Relaxed crystal structures

VFeSb (F-43m), relaxed in PBEsol:
{"group": "F-43m", "cell": {"a": 5.721}, "sites": [["Fe", "4c", 0.25, 0.25, 0.25], ["V", "4a", 0, 0, 0], ["Sb", "4b", 0.5, 0.5, 0.5]]}

TaFeSb (Pnma), relaxed in r2SCAN:
{"group": "Pnma", "cell": {"a": 6.448, "b": 4.263, "c": 7.421}, "sites": [["Ta", "4c", 0.0068, 0.25, 0.7368], ["Fe", "4c", 0.1261, 0.25, 0.0777], ["Sb", "4c", 0.7375, 0.25, 0.0882]]}

TaFeSb (P63mc), relaxed in r2SCAN:
{"group": "P6_3mc", "cell": {"a": 4.067, "c": 7.642}, "sites": [["Ta", "2b", "1/3", "2/3", 0.25], ["Fe", "2b", "1/3", "2/3", 0.6192], ["Sb", "2a", 0, 0, 0.4882]]}
